Relaxed surfaces of CoRh2Pb3 (Pmma)

Miller indices refer to the conventional cell with roughly a = 5.5 Å, b = 4.5 Å, c = 9.8 Å. A slab's termination, or an adsorbate's site, needn't be the most stable one. Unless it was free, the lattice is the bulk crystal's, which may come from another functional.

A (113) slab (20 Co, 60 Pb and 40 Rh atoms, net moment 1.9 μB), relaxed in r2SCAN with the first 32 atoms held:
120
Lattice="14.3777 0 0 1.2038 14.3531 0 0 0 26.3562" pbc="T T F"
Pb 3.284 3 11.967
Pb 10.476 3 11.97
Co 7.163 6.626 11.988
Rh 14.352 6.626 11.988
Pb 3.85 10.253 12.006
Pb 11.042 10.253 12.01
Co 7.765 13.803 11.988
Rh 14.954 13.803 11.988
Pb 6.793 4.148 13.107
Rh 9.313 5.297 13.084
Pb 11.819 6.537 13.143
Pb 7.395 11.324 13.107
Rh 9.87 12.568 13.133
Pb 12.421 13.714 13.143
Co 5.459 1.75 13.178
Rh 12.648 1.75 13.178
Pb 14.078 4.14 13.213
Rh 2.252 5.286 13.223
Pb 4.727 6.529 13.249
Co 6.061 8.927 13.178
Rh 13.25 8.927 13.178
Pb 14.68 11.316 13.213
Pb 5.329 13.706 13.249
Rh 2.809 12.557 13.272
Pb 1.08 7.601 14.347
Pb 0.442 0.501 14.386
Pb 7.634 0.5 14.39
Co 4.357 4.051 14.368
Rh 11.546 4.051 14.368
Pb 8.272 7.601 14.35
Co 4.959 11.227 14.368
Rh 12.147 11.227 14.368
Pb 1.22 1.123 7.273
Pb 1.676 8.292 7.36
Rh 5.49 11.655 7.616
Co 12.101 4.256 7.732
Co 12.677 11.457 7.729
Pb 11.915 1.615 7.809
Pb 12.446 8.825 7.853
Pb 9.504 4.428 8.046
Pb 10.065 11.618 7.996
Pb 2.331 4.502 8.197
Pb 2.896 11.655 8.179
Pb 4.787 1.984 8.298
Pb 5.324 9.085 8.251
Rh 14.262 3.235 8.439
Rh 3.692 6.856 8.499
Rh 14.846 10.435 8.464
Co 11.807 13.801 8.53
Rh 4.412 14 8.458
Co 11.231 6.598 8.572
Rh 7.732 10.586 8.682
Rh 7.16 3.383 8.762
Pb 5.908 5.613 9.447
Co 9.499 2.033 9.516
Rh 2.288 2.076 9.599
Pb 13.407 5.629 9.637
Co 10.073 9.262 9.554
Pb 6.677 12.86 9.635
Rh 2.801 9.204 9.7
Pb 13.946 12.789 9.672
Pb 9.57 6.605 10.59
Pb 10.187 13.766 10.592
Rh 11.437 0.776 10.708
Pb 13.96 1.916 10.716
Rh 11.996 8 10.733
Pb 14.52 9.109 10.735
Rh 1.112 4.263 10.824
Co 8.276 4.268 10.837
Pb 2.471 6.676 10.845
Pb 7.523 9.014 10.812
Co 8.863 11.438 10.83
Rh 1.728 11.482 10.813
Pb 3.071 13.892 10.789
Rh 4.405 0.678 10.858
Pb 6.931 1.835 10.877
Rh 5.019 7.882 10.867
Rh 7.11 9.927 15.434
Pb 4.034 1.61 15.548
Pb 9.041 4.002 15.53
Co 3.226 6.333 15.519
Rh 10.422 6.385 15.526
Pb 4.579 8.785 15.484
Co 3.794 13.559 15.542
Pb 11.317 1.591 15.594
Rh 13.806 2.769 15.632
Rh 6.479 2.856 15.552
Pb 11.884 8.767 15.601
Pb 9.642 11.144 15.561
Rh 11 13.555 15.555
Pb 1.978 3.963 15.68
Rh 14.405 9.876 15.651
Pb 2.526 11.169 15.665
Rh 8.688 1.458 16.694
Rh 9.178 8.562 16.744
Pb 6.011 12.105 16.707
Co 1.472 1.389 16.827
Pb 12.545 5.105 16.845
Co 1.997 8.531 16.815
Pb 13.176 12.271 16.812
Pb 5.564 5.066 16.985
Rh 4.264 7.28 17.626
Rh 3.769 0.024 17.673
Co 0.351 3.718 17.744
Co 0.97 10.884 17.757
Rh 10.977 0.262 17.865
Rh 7.808 3.811 17.893
Rh 11.526 7.451 17.881
Rh 8.272 11.002 17.867
Pb 6.677 8.683 18.048
Pb 6.183 1.577 18.128
Pb 9.11 6.156 18.143
Pb 13.505 1.254 18.236
Pb 1.913 6.044 18.155
Pb 2.582 13.243 18.192
Pb 9.775 13.343 18.163
Pb 14.015 8.484 18.297
Rh 7.185 13.348 18.724
Pb 9.795 2.378 19.037
Pb 10.212 9.533 19.072
